Relaxed structures: I4/mmm Ca4P2O(001) on C2/c GdNbO4(110)

3 cells of Ca4P2O(001) on 2 of GdNbO4(110), with [1-10] along [1-10]; the film is strained by +4.3% and −0.9% in the plane and −0.6% along its normal. The learned potential PET-MAD placed the film on the substrate, for up to three pairs of terminations. DFT then relaxed up to 6 Å on each side of the interface, with the rest of the substrate held and the rest of the film rigid, and the same atoms of each slab alone.

The interface (36 Ca, 16 Gd, 16 Nb, 73 O and 18 P atoms), relaxed in r2SCAN+rVV10:
159
Lattice="-2.3486 6.1138 0 -7.8414 -6.1138 0 0 0 53.76" pbc="T T F"
O -6.197 -0.032 6.856
O -1.101 -0.032 6.856
Gd -7.646 -1.77 7.323
Gd -2.551 -1.77 7.323
O -6.821 -3.855 7.434
O -4.074 2.259 7.434
O -6.539 2.837 7.767
O -1.444 2.837 7.767
Nb -7.978 -5.205 8.104
Nb -5.232 0.909 8.104
O -8.979 -0.415 8.433
O -3.884 -0.415 8.433
O -6.532 -1.724 9.108
O -3.785 4.39 9.108
Nb -5.327 -3.182 9.278
Nb -2.581 2.932 9.278
O -6.339 1.056 9.693
O -1.244 1.056 9.693
O -6.493 -4.421 10.15
O -3.746 1.692 10.15
O -9.238 -2.451 10.503
O -4.143 -2.451 10.503
Gd -7.935 -0.452 10.55
Gd -2.84 -0.452 10.55
Gd -8.106 -4.032 11.752
O -6.803 -2.061 11.787
Gd -5.359 2.081 11.752
O -4.057 4.053 11.787
O -9.518 -0.102 12.184
O -4.423 -0.102 12.184
O -6.97 0.532 12.49
O -1.875 0.533 12.49
Nb -5.573 -1.406 12.998
Nb -2.827 4.708 12.998
O -4.38 -2.799 13.259
O -1.633 3.314 13.259
O -6.966 -4.013 13.756
O -4.219 2.101 13.756
Nb -8.121 0.708 14.017
Nb -3.026 0.708 14.017
O -6.724 -1.231 14.525
O -1.629 -1.231 14.525
O -9.271 -0.596 14.831
O -4.176 -0.596 14.831
Gd -8.32 -2.781 15.283
O -6.927 1.371 15.27
O -1.832 1.371 15.27
Gd -5.573 3.333 15.283
O -7.165 -4.375 16.529
Gd -5.772 -0.223 16.516
Gd -0.677 -0.223 16.516
O -4.418 1.738 16.529
O -4.82 -2.408 16.968
O -2.074 3.706 16.968
O -7.368 -1.773 17.273
O -4.621 4.34 17.273
Nb -5.971 -3.712 17.781
Nb -3.225 2.402 17.781
O -7.126 1.009 18.043
O -2.031 1.009 18.043
O -9.712 -0.205 18.539
O -4.617 -0.205 18.539
Nb -8.518 -1.598 18.8
Nb -3.424 -1.598 18.8
O -7.122 -3.537 19.308
O -4.375 2.577 19.308
O -4.574 -2.902 19.614
O -1.828 3.212 19.614
O -2.223 -0.936 20.032
O -7.345 -0.933 20.086
Gd -5.973 1.032 20.063
Gd -0.873 1.025 20.052
Gd -6.133 -2.521 21.333
O -9.903 -0.596 21.313
O -4.87 -0.55 21.333
Gd -3.44 3.579 21.285
O -2.496 1.418 21.682
O -7.527 1.41 21.786
O -7.745 -4.052 21.961
O -5.022 2.058 22.142
Nb -8.661 0.065 22.527
Nb -3.669 0.168 22.565
O -2.544 -1.304 22.732
O -7.514 -1.335 22.88
O -2.351 3.535 23.394
O -5.092 -2.588 23.522
Nb -1.01 2.198 23.502
Nb -6.165 2.155 23.705
O -7.537 -5.806 23.972
O -4.79 0.34 24.102
O -2.198 0.881 24.288
O -7.327 0.831 24.472
Gd -3.639 4.929 24.62
O -7.81 -3.214 24.796
Gd -6.338 -1.277 24.978
O -5.131 3.061 24.994
Ca -6.717 -5.017 26.011
Ca -3.439 1.747 25.954
Ca -3.645 -2.343 27.253
P -3.166 4.984 27.31
P -6.413 -2.842 27.503
P -5.131 0.695 27.614
Ca -8.781 -2.133 29.218
Ca -2.823 -0.044 29.498
Ca -7.657 -5.202 29.641
O -3.646 -2.173 29.566
Ca -7.021 1.865 29.574
Ca -5.851 -1.113 29.667
O -1.858 1.964 29.749
Ca -3.918 2.946 29.689
O -7.973 -0.13 29.82
P -6.722 -3.165 31.556
P -4.891 0.911 31.556
P -3.06 4.987 31.556
Ca -3.718 -2.146 32.119
Ca -7.898 -0.108 32.119
Ca -1.887 1.93 32.119
Ca -6.724 -3.164 34.413
Ca -4.893 0.912 34.413
Ca -3.062 4.988 34.413
P -3.718 -2.147 34.975
P -7.898 -0.109 34.975
P -1.887 1.929 34.975
Ca -7.639 -5.202 36.996
O -6.724 -3.164 36.995
Ca -8.814 -2.145 36.996
Ca -5.808 -1.126 36.996
Ca -2.803 -0.107 36.996
O -4.893 0.912 36.995
Ca -6.983 1.93 36.996
Ca -3.977 2.95 36.996
O -3.062 4.988 36.995
P -3.717 -2.146 39.017
P -7.896 -0.108 39.017
P -1.886 1.93 39.017
Ca -6.723 -3.165 39.579
Ca -4.893 0.911 39.579
Ca -3.062 4.987 39.579
Ca -3.719 -2.145 41.873
Ca -7.898 -0.107 41.873
Ca -1.888 1.931 41.873
P -6.723 -3.166 42.436
P -4.893 0.91 42.436
P -3.062 4.985 42.436
Ca -7.641 -5.204 44.482
Ca -8.815 -2.147 44.462
O -3.719 -2.147 44.516
Ca -5.81 -1.128 44.482
O -7.899 -0.109 44.516
Ca -2.805 -0.109 44.462
Ca -6.984 1.929 44.462
O -1.888 1.929 44.516
Ca -3.979 2.948 44.482
P -6.725 -3.168 46.511
P -4.894 0.908 46.511
P -3.063 4.984 46.511
Ca -3.72 -2.141 46.953
Ca -7.9 -0.103 46.953
Ca -1.889 1.935 46.953

The strained slab of I4/mmm Ca4P2O(001) alone (36 Ca, 9 O and 18 P atoms), relaxed in r2SCAN+rVV10:
63
Lattice="-2.3486 6.1138 0 -7.8414 -6.1138 0 0 0 33.6" pbc="T T F"
Ca -3.64 -2.2 6.861
Ca -7.928 0.035 6.862
Ca -1.91 2.062 6.863
P -6.69 -3.142 7.3
P -4.89 1.022 7.301
P -3.031 5.016 7.301
Ca -7.633 -5.155 9.322
Ca -8.776 -2.091 9.334
O -3.699 -2.085 9.277
Ca -5.787 -1.061 9.278
O -7.881 -0.046 9.273
Ca -2.795 -0.044 9.305
O -1.871 1.992 9.278
Ca -6.973 1.995 9.368
Ca -3.955 3.017 9.357
P -6.705 -3.104 11.364
P -4.874 0.972 11.364
P -3.043 5.048 11.364
Ca -3.701 -2.084 11.927
Ca -7.881 -0.046 11.927
Ca -1.871 1.992 11.927
Ca -6.707 -3.103 14.221
Ca -4.876 0.973 14.221
Ca -3.045 5.049 14.221
P -3.702 -2.086 14.783
P -7.881 -0.048 14.783
P -1.871 1.99 14.783
Ca -7.622 -5.141 16.804
O -6.708 -3.102 16.803
Ca -8.797 -2.084 16.805
Ca -5.791 -1.065 16.804
Ca -2.787 -0.046 16.805
O -4.877 0.974 16.803
Ca -6.966 1.992 16.805
Ca -3.96 3.011 16.804
O -3.046 5.049 16.803
P -3.7 -2.085 18.825
P -7.879 -0.047 18.825
P -1.869 1.991 18.825
Ca -6.707 -3.103 19.387
Ca -4.876 0.972 19.387
Ca -3.045 5.048 19.387
Ca -3.702 -2.084 21.681
Ca -7.881 -0.046 21.681
Ca -1.871 1.992 21.681
P -6.707 -3.105 22.244
P -4.876 0.971 22.244
P -3.045 5.047 22.244
Ca -7.625 -5.143 24.29
Ca -8.798 -2.085 24.271
O -3.703 -2.086 24.324
Ca -5.794 -1.067 24.29
O -7.882 -0.048 24.324
Ca -2.788 -0.047 24.271
Ca -6.967 1.99 24.271
O -1.872 1.99 24.324
Ca -3.963 3.009 24.29
P -6.708 -3.106 26.319
P -4.877 0.969 26.319
P -3.046 5.045 26.319
Ca -3.704 -2.08 26.762
Ca -7.883 -0.042 26.762
Ca -1.873 1.996 26.762
